Relaxed point defects in SbK2AgS3 (P213)

Each is one defect in a periodic cell, named by the atoms that it adds and removes. Nearby atoms may have rearranged, and its site needn't be the most stable one. Unless it was free, the lattice is the bulk crystal's, which may come from another functional.

S in place of one K atom (Ag8K15S25Sb8, charge -1), loosely relaxed in r2SCAN+rVV10:
56
Lattice="9.171 9.171 0 9.171 0 -9.171 0 9.171 -9.171" pbc="T T T"
K 9.67 9.731 -17.766
Sb 15.76 16.347 -16.517
Sb 11.806 11.776 -15.733
S 14.886 14.19 -15.745
S 9.525 11.373 -14.982
S 7.026 8.161 -14.375
K 17.709 14.47 -14.188
Ag 9.164 9.207 -13.665
Ag 14.181 14.274 -13.288
S 11.641 14.932 -13.345
K 13.273 8.62 -13.171
K 13.204 17.826 -13.222
S 14.18 11.712 -12.633
K 11.033 12.019 -12.058
Sb 16.364 11.032 -11.801
Sb 7.164 11.012 -11.745
S 10.556 8.948 -11.65
S 5.698 6.751 -11.476
S 8.008 13.294 -11.38
S 8.16 4.013 -11.337
Sb 11.04 6.617 -11.185
Sb 10.944 15.769 -11.235
S 13.324 6.952 -10.375
S 4.104 7.079 -10.197
K 14.495 13.282 -9.799
K 5.202 13.241 -9.69
S 15.845 10.32 -9.52
S 6.707 10.516 -9.411
Ag 9.254 4.631 -9.191
Ag 9.225 13.641 -9.231
Ag 13.715 9.089 -9.138
Ag 4.654 9.259 -8.977
S 11.403 3.303 -8.856
S 11.435 12.491 -8.924
K 9.674 9.669 -8.685
S 8.874 15.794 -8.029
S 8.971 6.662 -7.83
K 12.039 6.289 -7.364
K 2.79 6.268 -7.346
Sb 6.659 7.188 -7.321
S 12.452 9.467 -7.016
S 3.259 9.439 -6.945
S 5.773 4.973 -6.762
Sb 11.797 11.774 -6.629
K 6.318 1.849 -6.407
K 6.318 11.028 -6.316
S 9.499 11.445 -5.896
K 8.589 5.139 -5.121
S 7.011 7.984 -5.033
Ag 4.596 4.606 -4.576
Ag 9.074 9.336 -4.633
S 2.417 5.813 -4.258
S 4.932 2.446 -3.365
K 1.832 2.839 -2.872
S 10.328 8.895 -2.49
K 7.338 7.361 -1.814

S in place of one K atom (Ag8K15S25Sb8, charge -3), loosely relaxed in r2SCAN+rVV10:
56
Lattice="9.171 9.171 0 9.171 0 -9.171 0 9.171 -9.171" pbc="T T T"
K 9.797 9.608 -17.836
Sb 15.762 16.327 -16.548
S 14.913 14.124 -15.882
Sb 11.829 11.757 -15.847
S 9.594 11.218 -15.066
S 6.993 7.989 -14.325
K 17.822 14.437 -14.272
Ag 13.704 13.675 -13.722
Ag 9.041 9.126 -13.624
S 11.551 14.909 -13.472
K 13.332 8.479 -13.322
K 13.38 17.505 -12.85
S 13.998 11.525 -12.491
K 10.609 12.078 -12.047
S 10.689 8.96 -11.824
Sb 16.295 11.082 -11.773
S 7.542 13.817 -11.777
Sb 7.172 10.788 -11.532
S 7.905 4.169 -11.436
Sb 11.088 6.646 -11.218
Sb 10.775 15.576 -11.199
S 6.649 8.514 -10.826
S 13.297 7.09 -10.274
S 3.684 6.767 -10.122
K 5.065 13.309 -9.861
K 14.295 13.248 -9.742
Ag 9.193 4.65 -9.386
S 15.91 10.441 -9.437
Ag 8.63 13.563 -9.338
S 7.319 11.43 -9.167
Ag 4.936 9.026 -9.13
Ag 13.784 9.208 -8.994
S 11.309 3.327 -8.941
S 11.234 12.498 -8.92
K 9.71 9.564 -8.78
S 8.857 15.766 -8.08
S 8.945 6.626 -7.929
K 12.017 6.319 -7.378
Sb 6.622 7.114 -7.387
K 2.743 6.227 -7.246
S 3.504 9.5 -7.165
S 12.448 9.459 -6.905
S 5.687 4.955 -6.661
Sb 11.75 11.792 -6.673
K 6.372 10.988 -6.308
K 6.266 1.813 -6.172
S 9.509 11.391 -5.788
K 8.649 5.069 -5.323
S 7.066 8.029 -5.161
Ag 9.226 9.169 -4.674
Ag 5.357 4.673 -4.069
S 2.711 5.604 -4.104
S 4.925 2.192 -3.242
K 1.831 2.718 -2.908
S 10.304 8.785 -2.489
K 7.304 7.522 -1.871

S in place of one K atom (Ag8K15S25Sb8, charge +2, atomic moments summing to 0.7 μB), relaxed in r2SCAN+rVV10:
56
Lattice="9.171 9.171 0 9.171 0 -9.171 0 9.171 -9.171" pbc="T T T"
Sb 15.619 16.6 -16.407
S 15.011 14.299 -16.011
Sb 11.705 11.708 -15.848
S 9.582 11.388 -14.835
K 17.767 14.387 -14.277
S 7.102 8.036 -14.175
Ag 13.696 13.817 -13.906
Ag 9.209 9.242 -13.671
S 11.596 15.174 -13.448
K 13.297 17.819 -13.168
K 13.172 8.647 -13.144
S 14.086 11.7 -12.663
K 10.997 11.938 -11.963
Sb 7.194 11.178 -11.807
Sb 16.334 11.156 -11.827
S 10.373 8.836 -11.537
S 7.983 4.234 -11.32
S 7.945 13.457 -11.332
Sb 11.058 6.525 -11.178
Sb 11.334 15.444 -11.072
K 7.455 7.437 -10.921
S 4.319 7.082 -10.383
S 13.262 7.019 -10.31
K 5.122 13.227 -9.773
K 14.406 13.228 -9.743
S 15.79 10.329 -9.634
S 6.765 10.416 -9.536
Ag 13.572 9.277 -9.252
Ag 9.365 13.611 -9.343
Ag 9.124 4.644 -9.167
Ag 4.636 9.218 -9.136
S 11.305 3.487 -8.818
S 0.763 8.353 -8.769
S 11.476 12.517 -8.792
K 9.755 9.803 -8.565
S 8.788 15.885 -8.174
S 8.813 6.794 -7.944
K 2.92 6.33 -7.377
K 11.923 6.404 -7.436
Sb 6.542 7.198 -7.2
S 3.444 9.534 -7.005
S 12.568 9.476 -6.966
S 5.812 4.94 -6.715
K 6.51 1.843 -6.494
Sb 11.975 11.775 -6.516
K 6.325 11.092 -6.41
S 9.703 11.469 -5.651
K 8.642 5.185 -5.136
Ag 8.844 9.357 -5.101
S 7.01 7.901 -4.893
Ag 4.546 4.592 -4.57
S 2.414 5.842 -4.281
S 4.923 2.441 -3.366
K 1.724 2.742 -2.694
K 7.073 7.333 -1.811
S 9.999 8.456 -1.668

S in place of one K atom (Ag8K15S25Sb8, charge -2, atomic moments summing to 0.7 μB), loosely relaxed in r2SCAN+rVV10:
56
Lattice="9.171 9.171 0 9.171 0 -9.171 0 9.171 -9.171" pbc="T T T"
K 9.723 9.659 -17.808
Sb 15.762 16.326 -16.492
S 14.928 14.1 -15.893
Sb 11.783 11.78 -15.807
S 9.533 11.3 -15.036
S 7.007 7.962 -14.262
K 17.778 14.351 -14.309
Ag 13.708 13.709 -13.729
Ag 9.034 9.207 -13.632
S 11.548 14.934 -13.454
K 13.286 8.491 -13.269
K 13.382 17.585 -12.881
S 14.037 11.537 -12.543
K 10.772 12.053 -12.03
S 10.616 8.948 -11.764
Sb 16.316 11.055 -11.809
S 7.667 13.706 -11.651
Sb 7.229 10.988 -11.639
S 7.954 4.121 -11.424
Sb 11.027 6.627 -11.213
Sb 10.878 15.593 -11.17
S 6.523 8.817 -10.6
S 13.278 7.013 -10.328
S 3.83 6.76 -10.185
K 14.351 13.213 -9.765
K 5.104 13.264 -9.806
S 15.873 10.386 -9.49
Ag 8.9 13.619 -9.455
Ag 9.205 4.608 -9.342
S 7.574 11.469 -9.26
Ag 13.76 9.116 -9.052
Ag 4.711 9.138 -9.04
S 11.331 3.306 -8.924
S 11.29 12.505 -8.868
K 9.821 9.502 -8.717
S 8.849 15.787 -8.07
S 8.945 6.597 -7.909
K 12.026 6.312 -7.372
Sb 6.631 7.112 -7.383
K 2.768 6.227 -7.305
S 3.375 9.48 -7.056
S 12.529 9.463 -6.893
S 5.737 4.913 -6.723
Sb 11.776 11.774 -6.604
K 6.357 10.934 -6.389
K 6.301 1.765 -6.267
S 9.513 11.305 -5.82
K 8.603 5.117 -5.25
S 7.026 7.989 -5.127
Ag 9.191 9.121 -4.633
Ag 4.853 4.533 -4.391
S 2.52 5.664 -4.189
S 4.939 2.312 -3.276
K 1.795 2.729 -2.899
S 10.33 8.777 -2.461
K 7.314 7.484 -1.848

S in place of one Ag atom (Ag7K16S25Sb8, charge +3), loosely relaxed in r2SCAN+rVV10:
56
Lattice="9.171 9.171 0 9.171 0 -9.171 0 9.171 -9.171" pbc="T T T"
K 9.675 9.684 -17.795
Sb 15.672 16.422 -16.299
Sb 11.756 11.765 -15.763
S 14.638 13.978 -15.492
S 9.479 11.305 -15.019
K 17.864 14.333 -14.266
S 7.048 8.032 -14.131
Ag 9.253 9.212 -13.702
S 12.027 14.692 -13.568
S 14.01 14.06 -13.502
K 13.174 8.564 -13.202
K 13.235 17.887 -13.161
S 13.959 12.096 -12.846
K 10.798 11.908 -11.97
Sb 16.431 11.214 -11.867
Sb 7.211 11.135 -11.835
S 10.43 8.811 -11.566
S 7.986 13.407 -11.369
S 8.084 4.183 -11.28
Sb 11.127 6.516 -11.141
Sb 11.197 15.678 -11.095
K 7.461 7.447 -10.885
S 13.411 6.955 -10.385
S 4.188 7.049 -10.298
K 5.146 13.156 -9.773
S 15.766 10.366 -9.738
S 6.752 10.395 -9.559
K 14.368 13.253 -9.637
Ag 13.629 9.109 -9.187
Ag 9.173 13.637 -9.204
Ag 9.244 4.602 -9.057
Ag 4.603 9.263 -9.114
S 11.341 3.285 -8.888
S 11.36 12.561 -8.842
K 9.739 9.741 -8.6
S 8.645 15.77 -7.953
S 8.813 6.749 -7.932
K 11.903 6.383 -7.564
K 2.788 6.346 -7.317
Sb 6.536 7.221 -7.21
S 3.318 9.483 -7.001
S 12.568 9.535 -7.003
S 5.75 4.985 -6.714
Sb 11.817 11.821 -6.554
K 6.334 1.867 -6.384
K 6.393 10.8 -6.444
S 9.544 11.333 -5.781
K 8.554 5.115 -5.191
S 6.996 7.974 -4.935
Ag 9.154 9.167 -4.638
Ag 4.625 4.64 -4.524
S 2.434 5.782 -4.226
S 4.959 2.456 -3.399
K 1.868 2.801 -2.842
S 10.388 8.683 -2.495
K 7.326 7.315 -1.847

S in place of one Ag atom (Ag7K16S25Sb8, charge +1), loosely relaxed in r2SCAN+rVV10:
56
Lattice="9.171 9.171 0 9.171 0 -9.171 0 9.171 -9.171" pbc="T T T"
K 9.717 9.702 -17.814
Sb 15.77 16.445 -16.345
Sb 11.75 11.756 -15.782
S 14.705 14.216 -15.742
S 9.475 11.317 -15.026
K 17.741 14.339 -14.256
S 7.064 8.038 -14.118
Ag 9.241 9.216 -13.723
S 13.807 13.828 -13.706
S 11.751 14.795 -13.365
K 13.198 8.616 -13.189
K 13.25 17.768 -13.151
S 14.266 11.716 -12.763
K 10.942 11.921 -12.024
Sb 7.196 11.141 -11.826
Sb 16.457 11.13 -11.703
S 10.412 8.821 -11.57
S 8.057 4.202 -11.268
S 7.996 13.394 -11.346
Sb 11.131 6.535 -11.139
Sb 11.14 15.773 -11.117
K 7.407 7.395 -10.92
S 13.402 6.998 -10.374
S 4.18 7.057 -10.291
K 14.362 13.244 -9.764
K 5.159 13.195 -9.731
S 6.743 10.392 -9.552
S 15.822 10.378 -9.485
Ag 9.228 13.678 -9.196
Ag 9.233 4.59 -9.097
Ag 13.68 9.123 -9.101
Ag 4.591 9.239 -9.12
S 11.353 3.301 -8.902
S 11.39 12.488 -8.883
K 9.718 9.727 -8.615
S 8.806 15.816 -7.952
S 8.816 6.743 -7.939
K 11.898 6.347 -7.455
K 2.816 6.317 -7.366
Sb 6.538 7.209 -7.212
S 3.32 9.472 -6.997
S 12.483 9.481 -6.948
S 5.773 4.952 -6.735
Sb 11.796 11.792 -6.58
K 6.35 10.911 -6.437
K 6.315 1.823 -6.333
S 9.499 11.392 -5.844
K 8.607 5.131 -5.165
S 7.008 7.965 -4.946
Ag 9.135 9.227 -4.687
Ag 4.568 4.594 -4.575
S 2.411 5.815 -4.246
S 4.921 2.445 -3.362
K 1.801 2.835 -2.87
S 10.384 8.825 -2.534
K 7.367 7.362 -1.805

S in place of one Ag atom (Ag7K16S25Sb8, charge +2, atomic moments summing to 0.6 μB), loosely relaxed in r2SCAN+rVV10:
56
Lattice="9.171 9.171 0 9.171 0 -9.171 0 9.171 -9.171" pbc="T T T"
K 9.694 9.701 -17.787
Sb 15.736 16.401 -16.342
Sb 11.757 11.773 -15.762
S 14.659 14.127 -15.65
S 9.486 11.32 -15.008
K 17.791 14.327 -14.255
S 7.055 8.024 -14.145
Ag 9.234 9.209 -13.721
S 13.941 13.932 -13.583
S 11.827 14.718 -13.363
K 13.185 8.603 -13.189
K 13.239 17.806 -13.164
S 14.189 11.895 -12.882
K 10.88 11.899 -11.998
Sb 7.202 11.143 -11.839
Sb 16.441 11.14 -11.775
S 10.408 8.807 -11.572
S 7.993 13.402 -11.356
S 8.066 4.165 -11.266
Sb 11.128 6.523 -11.144
Sb 11.136 15.75 -11.11
K 7.42 7.402 -10.918
S 13.401 6.973 -10.369
S 4.165 7.071 -10.305
K 5.161 13.171 -9.743
K 14.352 13.273 -9.721
S 6.746 10.365 -9.576
S 15.785 10.381 -9.586
Ag 9.221 13.672 -9.215
Ag 9.234 4.588 -9.069
Ag 13.661 9.101 -9.134
Ag 4.576 9.259 -9.121
S 11.348 3.302 -8.884
S 11.385 12.52 -8.87
K 9.73 9.735 -8.611
S 8.808 6.748 -7.95
S 8.762 15.796 -7.945
K 11.887 6.367 -7.466
K 2.811 6.338 -7.349
Sb 6.535 7.213 -7.208
S 3.325 9.493 -6.991
S 12.531 9.511 -6.972
S 5.767 4.961 -6.731
Sb 11.804 11.81 -6.57
K 6.387 10.867 -6.48
K 6.331 1.84 -6.359
S 9.52 11.364 -5.817
K 8.597 5.142 -5.169
S 6.996 7.982 -4.94
Ag 9.135 9.205 -4.652
Ag 4.596 4.608 -4.561
S 2.424 5.795 -4.24
S 4.934 2.442 -3.385
K 1.836 2.823 -2.85
S 10.375 8.8 -2.501
K 7.353 7.343 -1.82

S in place of one Sb atom (Ag8K16S25Sb7, charge +1), loosely relaxed in r2SCAN+rVV10:
56
Lattice="9.171 9.171 0 9.171 0 -9.171 0 9.171 -9.171" pbc="T T T"
K 9.658 9.682 -17.824
Sb 15.742 16.378 -16.412
S 11.637 11.626 -15.893
S 14.917 14.142 -15.907
S 9.795 11.274 -14.997
K 17.76 14.333 -14.316
S 7.052 8.026 -14.154
Ag 13.702 13.739 -13.79
Ag 9.234 9.094 -13.714
S 11.577 14.955 -13.408
K 13.213 8.654 -13.17
K 13.204 17.771 -13.181
S 14.114 11.608 -12.592
K 10.992 11.997 -11.987
Sb 16.364 11.115 -11.811
Sb 7.185 11.156 -11.825
S 10.425 8.834 -11.553
S 8.021 4.194 -11.296
S 7.986 13.396 -11.343
Sb 11.146 6.538 -11.163
Sb 11.099 15.732 -11.147
K 7.403 7.389 -10.957
S 13.398 6.981 -10.371
S 4.195 7.019 -10.338
K 5.191 13.192 -9.681
K 14.338 13.186 -9.745
S 6.764 10.375 -9.551
S 15.868 10.361 -9.545
Ag 4.597 9.191 -9.238
Ag 9.227 13.72 -9.195
Ag 9.121 4.575 -9.125
Ag 13.725 9.125 -9.115
S 11.376 12.503 -8.864
S 11.302 3.32 -8.581
K 9.734 9.737 -8.592
S 8.829 6.755 -7.964
S 8.837 15.872 -7.978
K 2.826 6.304 -7.416
K 11.979 6.359 -7.36
Sb 6.556 7.186 -7.203
S 3.329 9.771 -7.063
S 12.511 9.5 -6.971
S 5.83 4.914 -6.722
Sb 11.797 11.793 -6.575
K 6.31 1.772 -6.357
K 6.377 11.009 -6.377
S 9.523 11.368 -5.813
K 8.644 5.166 -5.156
S 7.013 7.993 -4.962
Ag 4.567 4.589 -4.583
Ag 9.162 9.223 -4.574
S 2.429 5.868 -4.287
S 4.894 2.451 -3.323
K 1.764 2.838 -2.865
S 10.403 8.849 -2.433
K 7.376 7.376 -1.803

K in place of one S atom (Ag8K17S23Sb8, charge +1), loosely relaxed in r2SCAN+rVV10:
56
Lattice="9.171 9.171 0 9.171 0 -9.171 0 9.171 -9.171" pbc="T T T"
K 9.954 9.559 -17.876
Sb 15.83 16.35 -16.402
S 15.05 14.118 -15.973
Sb 11.565 11.757 -15.614
Ag 13.476 13.307 -14.181
K 17.714 14.3 -14.22
S 6.974 8 -14.089
S 11.661 14.911 -13.371
K 13.335 8.633 -13.254
Ag 9.095 8.719 -13.343
K 13.167 17.705 -13.124
S 14.218 11.554 -12.5
K 11.025 12.078 -11.943
Sb 7.188 11.145 -11.799
Sb 16.441 11.145 -11.674
S 10.666 9.026 -11.604
S 7.996 13.374 -11.256
S 7.952 4.278 -11.179
Sb 11.344 6.717 -11.228
Sb 11.112 15.695 -11.134
K 7.245 7.347 -10.86
S 13.564 7.038 -10.399
S 4.144 7.056 -10.247
K 14.218 13.198 -9.771
Ag 9.824 5.174 -9.717
K 5.159 13.142 -9.687
S 6.764 10.28 -9.575
S 15.952 10.342 -9.386
Ag 4.527 9.277 -9.098
Ag 9.185 13.754 -9.088
Ag 13.765 9.125 -9.009
S 11.365 3.343 -8.808
S 11.33 12.493 -8.828
K 9.697 9.693 -8.595
S 8.948 15.902 -7.875
K 8.304 3.378 -7.839
S 8.923 6.655 -7.83
K 2.884 6.33 -7.353
K 12.116 6.282 -7.364
Sb 6.612 7.131 -7.211
S 12.401 9.443 -6.952
S 3.33 9.534 -6.938
S 5.864 4.853 -6.627
Sb 11.743 11.769 -6.558
K 6.271 10.945 -6.42
K 5.998 1.576 -6.156
S 9.468 11.387 -5.821
S 7.046 8.024 -5.01
K 8.658 5.369 -4.884
Ag 9.201 9.235 -4.629
Ag 4.553 4.516 -4.512
S 2.442 5.83 -4.268
S 4.875 2.389 -3.277
K 1.759 2.798 -2.84
S 10.372 8.79 -2.49
K 7.475 7.422 -1.748

K in place of one S atom (Ag8K17S23Sb8, charge +3), relaxed in r2SCAN+rVV10:
56
Lattice="9.171 9.171 0 9.171 0 -9.171 0 9.171 -9.171" pbc="T T T"
Sb 15.57 16.127 -16.472
Sb 12.245 12.238 -15.868
S 14.594 13.763 -15.861
S 6.718 7.741 -14.186
K 17.691 14.179 -14.188
Ag 8.825 8.485 -13.411
Ag 13.917 13.688 -13.358
S 11.754 14.932 -13.356
K 13.324 8.647 -13.336
K 13.053 17.797 -13.099
S 14.231 11.472 -12.336
K 11.092 12.061 -11.921
S 10.507 9.013 -11.84
Sb 7.146 11.072 -11.845
Sb 16.492 11.087 -11.583
S 8.022 13.295 -11.402
Sb 11.278 6.762 -11.319
S 7.896 4.249 -11.14
Sb 11.1 15.653 -11.115
K 7.186 7.352 -10.8
S 13.481 7.15 -10.458
S 4.123 7.028 -10.223
Ag 9.745 5.297 -9.787
K 5.187 13.239 -9.833
S 6.774 10.336 -9.575
K 14.242 13.158 -9.639
S 16.079 10.275 -9.281
Ag 4.57 9.217 -9.179
Ag 9.119 13.633 -9.202
Ag 13.806 9.216 -9.065
S 11.314 3.428 -8.875
S 11.316 12.542 -8.831
K 9.754 9.732 -8.685
K 0.877 9.402 -8.605
K 8.298 3.465 -7.873
S 8.873 6.711 -7.857
S 8.677 15.679 -7.867
K 2.866 6.237 -7.392
K 11.961 6.538 -7.397
Sb 6.578 7.128 -7.166
S 12.468 9.511 -6.992
S 3.624 9.942 -6.986
S 5.9 4.842 -6.578
Sb 11.798 11.814 -6.568
K 6.6 10.87 -6.367
K 6.016 1.541 -6.117
S 9.568 11.34 -5.772
S 7.058 8.029 -4.972
K 8.735 5.486 -4.893
Ag 9.259 9.176 -4.623
Ag 4.542 4.512 -4.503
S 2.429 5.839 -4.333
S 4.837 2.384 -3.27
K 1.741 2.796 -2.857
S 10.311 8.728 -2.419
K 7.418 7.364 -1.791

K in place of one S atom (Ag8K17S23Sb8, charge -1), loosely relaxed in r2SCAN+rVV10:
56
Lattice="9.171 9.171 0 9.171 0 -9.171 0 9.171 -9.171" pbc="T T T"
K 9.893 9.456 -17.83
Sb 15.841 16.388 -16.344
S 15.004 14.166 -15.733
Sb 11.434 11.56 -15.498
S 7.384 8.266 -14.267
Ag 9.092 10.646 -14.292
K 17.841 14.414 -14.194
Ag 13.258 13.264 -14.092
S 11.428 14.886 -13.403
K 13.349 17.504 -13.264
K 13.332 8.582 -13.223
S 14.096 11.567 -12.347
Sb 7.472 11.052 -12.037
S 10.444 8.891 -11.878
K 10.989 12.036 -11.79
Sb 16.395 11.165 -11.678
Sb 11.276 6.731 -11.275
S 7.945 4.274 -11.158
S 7.925 13.338 -11.205
Sb 11.106 15.717 -11.139
K 7.458 7.581 -11.048
S 4.214 6.995 -10.421
S 13.51 6.98 -10.363
Ag 9.827 5.216 -9.678
K 14.279 13.25 -9.647
K 5.303 12.753 -9.48
S 15.984 10.283 -9.412
Ag 4.428 9.152 -9.188
Ag 9.175 13.583 -9.11
Ag 13.802 9.055 -8.972
S 11.249 3.267 -8.67
S 6.839 9.662 -8.71
K 9.823 9.673 -8.724
S 11.388 12.506 -8.734
S 8.895 15.773 -7.967
K 8.188 3.447 -7.861
S 8.946 6.681 -7.794
K 12.082 6.239 -7.377
Sb 6.637 7.451 -7.39
K 3.02 6.268 -7.323
S 12.371 9.388 -6.948
S 3.339 9.457 -6.926
S 5.74 4.677 -6.618
Sb 11.75 11.729 -6.457
K 5.903 1.613 -6.209
K 6.29 11.019 -6.089
S 9.462 11.393 -5.755
S 7.044 8.077 -5.036
K 8.352 5.219 -4.914
Ag 9.226 9.168 -4.618
Ag 4.656 4.243 -4.45
S 2.569 5.679 -4.219
S 5.029 2.123 -3.173
K 1.858 2.784 -2.768
S 10.479 8.845 -2.496
K 7.44 7.348 -1.793

K in place of one S atom (Ag8K17S23Sb8, charge +2, atomic moments summing to 0.5 μB), loosely relaxed in r2SCAN+rVV10:
56
Lattice="9.171 9.171 0 9.171 0 -9.171 0 9.171 -9.171" pbc="T T T"
Sb 15.804 16.332 -16.417
S 15.02 14.09 -15.936
Sb 11.712 11.795 -15.695
K 17.743 14.306 -14.232
S 6.955 8.004 -14.123
Ag 13.831 13.654 -13.809
S 11.68 14.876 -13.41
Ag 9.069 8.645 -13.317
K 13.339 8.631 -13.239
K 13.147 17.713 -13.137
S 14.177 11.581 -12.474
K 11.02 12.07 -11.918
Sb 7.159 11.122 -11.793
Sb 16.426 11.137 -11.697
S 10.646 9.016 -11.612
S 7.983 13.347 -11.27
S 7.938 4.266 -11.188
Sb 11.349 6.718 -11.245
Sb 11.104 15.653 -11.164
K 7.225 7.352 -10.855
S 13.553 7.033 -10.385
S 4.132 7.013 -10.278
Ag 9.778 5.211 -9.726
K 5.153 13.158 -9.696
K 14.211 13.174 -9.725
S 6.744 10.297 -9.55
S 15.955 10.319 -9.417
Ag 4.54 9.202 -9.156
Ag 9.133 13.706 -9.089
Ag 13.749 9.141 -9.026
S 11.314 3.323 -8.815
S 11.308 12.508 -8.827
K 0.783 9.487 -8.744
K 9.689 9.699 -8.599
K 8.257 3.386 -7.855
S 8.912 15.864 -7.891
S 8.92 6.658 -7.817
K 2.88 6.286 -7.371
K 12.106 6.331 -7.356
Sb 6.597 7.126 -7.221
S 12.396 9.447 -6.966
S 3.397 9.599 -6.967
S 5.864 4.855 -6.6
Sb 11.747 11.774 -6.566
K 6.38 10.974 -6.393
K 5.957 1.59 -6.143
S 9.486 11.383 -5.799
S 7.038 8.057 -5.038
K 8.644 5.42 -4.858
Ag 9.238 9.194 -4.674
Ag 4.548 4.513 -4.487
S 2.448 5.847 -4.287
S 4.847 2.384 -3.254
K 1.739 2.793 -2.873
S 10.356 8.741 -2.515
K 7.455 7.394 -1.77

K in place of one Sb atom (Ag8K17S24Sb7, charge -2), loosely relaxed in r2SCAN+rVV10:
56
Lattice="9.171 9.171 0 9.171 0 -9.171 0 9.171 -9.171" pbc="T T T"
K 10.007 9.983 -17.521
Sb 15.699 16.316 -16.341
S 14.95 14.043 -15.874
K 12.079 12.058 -15.434
S 9.21 11.38 -14.751
K 17.81 14.283 -14.336
S 6.953 7.82 -14.047
Ag 9.117 9.154 -13.733
Ag 14.022 14.07 -13.488
S 11.623 14.965 -13.519
K 13.173 8.567 -13.212
K 13.169 17.816 -13.22
S 14.011 11.68 -12.575
K 10.819 11.955 -12.053
Sb 16.288 11.174 -11.852
Sb 7.25 11.134 -11.849
S 10.408 8.817 -11.606
S 7.854 4.267 -11.372
S 7.945 13.434 -11.328
Sb 11.162 15.679 -11.23
Sb 11.132 6.515 -11.086
K 7.451 7.435 -10.893
S 4.276 6.933 -10.525
S 13.441 7.014 -10.419
K 5.134 13.164 -9.788
K 14.302 13.173 -9.698
S 6.707 10.379 -9.56
S 15.925 10.386 -9.573
Ag 9.173 4.565 -9.206
Ag 4.575 9.096 -9.212
Ag 13.786 9.144 -9.16
Ag 9.172 13.791 -9.179
S 11.409 3.591 -9.127
S 11.296 12.49 -8.884
K 9.682 9.698 -8.645
S 8.812 6.717 -7.972
S 8.811 15.938 -7.938
K 11.952 6.295 -7.528
K 2.793 6.321 -7.424
Sb 6.521 7.281 -7.212
S 3.634 9.192 -6.951
S 12.491 9.481 -7.047
S 5.722 5.007 -6.76
Sb 11.773 11.765 -6.608
K 6.328 1.759 -6.391
K 6.32 10.834 -6.406
S 9.514 11.291 -5.826
K 8.563 5.119 -5.204
S 7.05 7.942 -4.904
Ag 4.557 4.571 -4.604
Ag 9.189 9.171 -4.523
S 2.393 5.743 -4.2
S 4.966 2.41 -3.441
K 1.754 2.807 -2.838
S 10.417 8.81 -2.369
K 7.445 7.436 -1.73

K in place of one Sb atom (Ag8K17S24Sb7, charge -1, atomic moments summing to 0.7 μB), relaxed in r2SCAN+rVV10:
56
Lattice="9.171 9.171 0 9.171 0 -9.171 0 9.171 -9.171" pbc="T T T"
K 9.946 9.935 -17.572
Sb 15.698 16.316 -16.363
S 14.935 14.053 -15.87
K 12.116 12.087 -15.393
S 9.237 11.326 -14.727
K 17.808 14.282 -14.346
S 6.942 7.833 -14.067
Ag 9.101 9.115 -13.7
Ag 14.022 14.081 -13.477
S 11.612 14.959 -13.51
K 13.185 8.572 -13.227
K 13.157 17.811 -13.23
S 14.022 11.678 -12.589
K 10.842 11.965 -12.009
Sb 7.24 11.165 -11.851
Sb 16.289 11.156 -11.85
S 10.413 8.809 -11.614
S 7.871 4.25 -11.382
S 7.943 13.444 -11.318
Sb 11.143 15.678 -11.228
Sb 11.161 6.521 -11.099
K 7.44 7.415 -10.918
S 4.272 6.899 -10.541
S 13.45 7.021 -10.418
K 5.117 13.178 -9.779
K 14.298 13.153 -9.7
S 6.707 10.379 -9.583
S 15.93 10.387 -9.565
Ag 4.628 9.046 -9.276
Ag 9.12 4.602 -9.212
Ag 13.784 9.158 -9.163
Ag 9.174 13.795 -9.166
S 11.339 3.624 -9.085
S 11.294 12.497 -8.877
K 9.684 9.706 -8.649
S 8.78 6.717 -7.969
S 8.818 15.943 -7.933
K 11.958 6.344 -7.503
K 2.793 6.316 -7.438
Sb 6.513 7.27 -7.168
S 12.489 9.484 -7.053
S 3.684 9.234 -7.029
S 5.723 4.999 -6.754
Sb 11.771 11.764 -6.607
K 6.313 1.741 -6.385
K 6.38 10.87 -6.404
S 9.516 11.289 -5.824
K 8.564 5.107 -5.185
S 7.056 7.946 -4.889
Ag 4.561 4.553 -4.607
Ag 9.203 9.174 -4.518
S 2.404 5.738 -4.203
S 4.952 2.411 -3.424
K 1.737 2.806 -2.846
S 10.425 8.814 -2.364
K 7.451 7.442 -1.721

Ag in place of one S atom (Ag9K16S23Sb8, charge +1), loosely relaxed in r2SCAN+rVV10:
56
Lattice="9.171 9.171 0 9.171 0 -9.171 0 9.171 -9.171" pbc="T T T"
K 9.753 9.744 -17.835
Sb 15.713 16.353 -16.496
S 15.01 14.083 -16.007
Sb 11.653 11.772 -15.576
K 17.703 14.237 -14.358
Ag 9.347 10.959 -14.334
S 6.964 8.047 -14.224
Ag 13.709 13.69 -13.922
Ag 9.186 8.36 -13.487
S 11.636 15.003 -13.438
K 13.291 8.588 -13.239
K 13.171 17.828 -13.198
S 14.141 11.606 -12.585
Sb 7.233 11.252 -11.999
Sb 16.394 11.143 -11.808
K 11.134 12.148 -11.815
S 10.581 8.977 -11.663
S 8.049 13.438 -11.357
S 7.983 4.245 -11.342
Sb 11.113 15.756 -11.17
Sb 11.158 6.647 -11.127
K 7.277 7.327 -10.92
S 13.442 6.967 -10.401
S 4.169 7.068 -10.332
S 6.788 10.314 -9.793
K 5.12 13.123 -9.768
K 14.349 13.24 -9.747
S 15.903 10.399 -9.532
Ag 9.131 4.633 -9.177
Ag 13.767 9.14 -9.176
Ag 4.572 9.292 -9.186
Ag 9.18 13.796 -9.146
S 11.364 12.621 -8.783
S 11.23 3.397 -8.678
K 9.72 9.801 -8.679
S 8.819 6.82 -8.007
S 8.854 15.951 -7.937
K 2.845 6.387 -7.408
K 11.992 6.354 -7.43
Sb 6.563 7.25 -7.223
S 12.478 9.497 -7.057
S 3.345 9.564 -7.013
S 5.857 4.967 -6.742
Sb 11.783 11.779 -6.547
K 6.154 1.779 -6.446
K 6.325 10.935 -6.431
S 9.501 11.351 -5.847
K 8.668 5.257 -5.177
S 7.061 8.005 -4.968
Ag 4.499 4.665 -4.671
Ag 9.189 9.237 -4.581
S 2.335 5.856 -4.245
S 4.935 2.514 -3.469
K 1.748 2.867 -2.823
S 10.405 8.87 -2.444
K 7.427 7.426 -1.799
